Relaxed structures: Fm-3m Pt(111) on I4/mcm Pt3Ge(101)

4 cells of Pt(111) on 1 of Pt3Ge(101), with [1-10] along [010]; the film is strained by +0.7% and −0.8% in the plane and +0.3% along its normal. The learned potential PET-MAD placed the film on the substrate, for up to three pairs of terminations. DFT then relaxed up to 6 Å on each side of the interface, with the rest of the substrate held and the rest of the film rigid, and the same atoms of each slab alone.

The slab of I4/mcm Pt3Ge(101) alone (6 Ge and 18 Pt atoms), relaxed in r2SCAN+rVV10:
24
Lattice="5.5188 0 0 2.7594 4.8511 0 0 0 25.6" pbc="T T F"
Ge 5.639 3.516 6.904
Pt 1.71 0.767 7.034
Pt 2.572 3.594 7.211
Pt 4.367 1.437 7.279
Pt 6.441 2.44 9.128
Ge 5.339 0.242 9.245
Pt 2.816 0.325 9.499
Pt 3.8 2.965 9.679
Pt 7.24 4.014 11.393
Ge 2.759 1.783 11.658
Pt 5.519 1.783 11.658
Pt 4.46 4.391 11.922
Pt 3.818 0.744 13.663
Pt 2.744 3.311 13.854
Ge 5.575 3.333 13.912
Pt 1.015 1.047 14.207
Pt 4.486 2.282 15.885
Pt 2.722 0.057 16.131
Ge 0.139 0.11 16.399
Pt 1.802 2.757 16.38
Pt 3.955 3.755 18.319
Pt 5.772 1.622 18.403
Pt 6.672 4.408 18.549
Ge 2.704 1.654 18.612
